Relaxed point defects in V2SiO4 (Imma)

Each is one defect in a periodic cell, named by the atoms that it adds and removes. Nearby atoms may have rearranged, and its site needn't be the most stable one. Unless it was free, the lattice is the bulk crystal's, which may come from another functional.

One Si vacancy (O64Si15V32, net moment 0.3 μB), relaxed in r2SCAN:
111
Lattice="-5.8186 0 -8.2916 -5.8186 0 8.2916 8.7278 11.5791 12.4374" pbc="T T T"
O -5.809 0.118 -6.152
Si -5.789 1.455 -5.173
O -4.463 1.431 -4.213
V -4.355 1.392 -2.061
V -7.337 1.474 -2.124
O -2.928 3.045 -2.019
O -5.822 2.635 -1.802
Si -2.951 4.312 -1.006
O -4.295 4.313 -0.073
O -1.595 4.317 -0.079
V -11.588 0.003 0
V -0.029 2.902 0.018
O -7.374 1.426 0.055
O -4.236 1.433 0.1
O -1.56 1.443 0.072
V -5.834 2.888 0.053
Si -8.707 1.418 1.032
Si -2.891 1.433 1.046
O 0.007 5.752 1.864
O -8.707 0.078 1.99
O -2.882 0.102 2.02
O -8.695 2.739 2.002
O -2.902 2.772 2.005
V -4.409 4.312 2.031
O -5.843 0.071 2.134
O 0.031 2.779 2.129
V -1.433 4.32 2.093
V 1.474 4.331 2.133
V -1.465 7.209 2.087
V 1.445 7.294 2.067
O -5.801 2.721 2.167
O -2.966 5.76 2.202
Si -5.823 1.382 3.122
O -1.643 4.343 3.949
O 1.657 4.239 3.962
O -7.143 1.377 4.091
O -4.5 1.402 4.091
O -1.313 1.415 4.065
V -8.673 2.845 4.142
V 2.837 8.685 4.143
O 1.341 10.159 4.075
V -2.934 0.013 4.156
V -2.872 2.804 4.154
O -7.144 4.318 4.172
O -4.444 4.299 4.166
O -1.384 7.273 4.205
O 1.306 7.252 4.189
V -2.859 5.766 4.286
V 2.887 5.796 4.279
Si -5.796 4.308 5.082
Si -0.028 7.224 5.173
O -5.81 5.778 5.909
O -5.805 3.069 6.148
O -0.019 5.982 6.142
O -0.012 8.62 6.117
V -4.378 1.412 6.233
V -7.277 1.505 6.211
V 1.469 10.078 6.213
V 4.359 10.156 6.221
O -2.938 3.051 6.275
O -2.894 8.507 6.275
O 2.924 8.51 6.281
O -2.921 5.784 6.484
O 2.922 5.786 6.488
Si -2.9 4.314 7.298
Si -2.89 7.248 7.313
Si 2.925 7.248 7.316
V -5.827 5.749 8.098
V -0.011 5.809 8.072
O -4.254 4.312 8.225
O -1.548 4.336 8.211
O -4.257 7.225 8.211
O 1.575 7.244 8.231
O 4.284 7.247 8.225
O -1.551 7.274 8.241
V 0.049 8.703 8.269
V 5.781 11.553 8.288
O -4.232 1.458 8.366
O -1.562 10.137 8.353
O 4.238 10.111 8.363
O 1.576 10.151 8.357
Si 2.906 10.139 9.332
O 0.002 5.789 10.161
V -1.416 4.268 10.327
O -2.909 8.826 10.302
O 2.911 8.815 10.304
O 2.884 11.469 10.3
V -1.476 7.226 10.366
V 1.444 7.298 10.351
O -0.023 8.814 10.413
O 5.804 8.811 10.418
O -0.029 11.459 10.431
O 5.867 11.46 10.419
O -2.912 5.749 10.471
Si -0.019 10.126 11.398
Si 5.832 10.134 11.392
V 2.865 8.713 12.429
O -1.346 10.115 12.373
O 1.316 10.142 12.361
O 4.493 10.128 12.351
V 2.953 11.55 12.435
O -1.363 7.28 12.498
O 1.349 7.25 12.496
Si -0.011 7.261 13.394
O -0.013 8.503 14.453
V 1.456 10.045 14.503
V 4.369 10.161 14.486
V 0.053 8.698 16.591
O 1.592 10.131 16.639
Si 2.919 10.146 17.617
O 2.9 11.479 18.587
